Relaxed structures: Cmcm Gd3NbO7(100) on R-3m LaSb5O12(10-14)

1 cell of Gd3NbO7(100) on 1 of LaSb5O12(10-14), with [001] along [1-210]; the film is strained by −3.0% and −4.8% in the plane and +5.6% along its normal. The learned potential PET-MAD placed the film on the substrate, for up to three pairs of terminations. DFT then relaxed up to 6 Å on each side of the interface, with the rest of the substrate held and the rest of the film rigid, and the same atoms of each slab alone.

The strained slab of Cmcm Gd3NbO7(100) alone (30 Gd, 10 Nb and 70 O atoms), relaxed in r2SCAN+rVV10:
110
Lattice="7.285 0 0 0 10.0328 0 0 0 33.6" pbc="T T F"
O 6.902 4.6 6.785
Gd 5.818 2.413 7.057
O 4.086 0.928 7.219
Gd 7.259 6.78 7.384
O 7.018 9.005 7.416
O 0.464 1.818 7.792
O 1.717 6.259 8.616
Nb 0.343 0.149 8.728
O 2.142 9.511 8.772
Nb 3.984 0.105 8.886
O 5.492 3.402 8.861
Gd 0.41 4.253 8.869
O 6.101 6.088 9.031
O 5.793 0.739 9.119
O 2.433 3.528 9.128
Gd 3.98 4.996 9.278
O 4.368 8.37 9.417
O 0.143 8.815 10.312
Gd 2.179 7.757 10.402
O 0.562 1.251 10.539
O 3.724 0.956 10.622
Gd 5.756 2.222 10.83
Gd 5.873 7.34 10.887
Gd 2.201 2.621 11.112
O 3.74 6.297 11.145
O 0.051 3.832 11.267
O 4.243 3.798 11.277
O 0.732 6.429 11.527
Gd 0.367 9.958 12.403
O 2.219 8.654 12.622
O 5.797 5.766 12.743
O 5.743 8.641 12.699
O 2.153 4.307 12.78
Nb 0.345 5.085 12.757
Nb 3.965 5.083 12.794
O 5.855 1.333 12.866
O 2.089 1.351 12.917
Gd 3.954 0.043 13.106
O 4.315 3.783 14.145
O 3.63 6.398 14.111
O 0.156 3.832 14.377
O 0.509 6.333 14.366
Gd 2.221 2.768 14.592
Gd 5.729 7.389 14.592
Gd 5.862 2.38 14.892
Gd 2.086 7.785 14.89
O 3.796 1.312 15.107
O 4.154 8.843 15.113
O 0.675 1.367 15.346
O 7.275 8.778 15.364
Gd 0.335 5.087 16.371
Nb 0.336 0.061 16.686
Nb 3.979 0.063 16.717
O 5.798 0.799 16.702
O 5.801 3.653 16.708
O 2.151 3.754 16.705
O 5.793 6.408 16.704
O 2.159 6.51 16.701
O 2.158 9.361 16.703
Gd 3.978 5.075 17.041
O 3.63 1.382 18.034
O 4.315 8.8 18.068
O 0.509 1.317 18.289
O 0.156 8.848 18.301
Gd 5.729 2.373 18.515
Gd 2.221 7.784 18.515
Gd 2.086 2.768 18.813
Gd 5.862 7.396 18.816
O 4.154 3.826 19.036
O 3.796 6.329 19.03
O 7.275 3.761 19.287
O 0.675 6.383 19.269
Gd 0.335 0.07 20.294
O 5.793 1.392 20.627
O 2.159 1.494 20.624
O 2.158 4.345 20.626
Nb 0.336 5.078 20.609
Nb 3.979 5.079 20.64
O 5.798 5.816 20.625
O 5.801 8.669 20.631
O 2.151 8.771 20.628
Gd 3.978 0.059 20.964
O 4.412 3.734 21.859
O 3.618 6.32 22.077
O 0.119 3.82 22.175
O 0.567 6.345 22.194
Gd 5.734 7.372 22.401
Gd 2.295 2.807 22.45
Gd 2.096 7.817 22.673
Gd 5.864 2.373 22.758
O 3.863 1.29 22.91
O 4.15 8.84 22.924
O 7.246 9.001 22.977
O 0.719 1.621 23.605
O 2.33 4.11 24.114
Gd 0.331 5.078 24.093
O 5.879 6.405 24.302
O 2.102 9.358 24.36
Nb 0.253 0.055 24.462
Nb 3.999 0.026 24.57
O 5.766 3.672 24.589
Gd 3.968 5.385 24.739
O 5.768 0.87 24.763
O 1.949 6.673 24.819
O 3.312 1.34 25.709
O 4.131 8.684 25.863
Gd 4.867 2.72 26.249
Gd 2.094 8.174 26.223
O 0.382 9.467 26.249
O 4.072 4.521 26.682
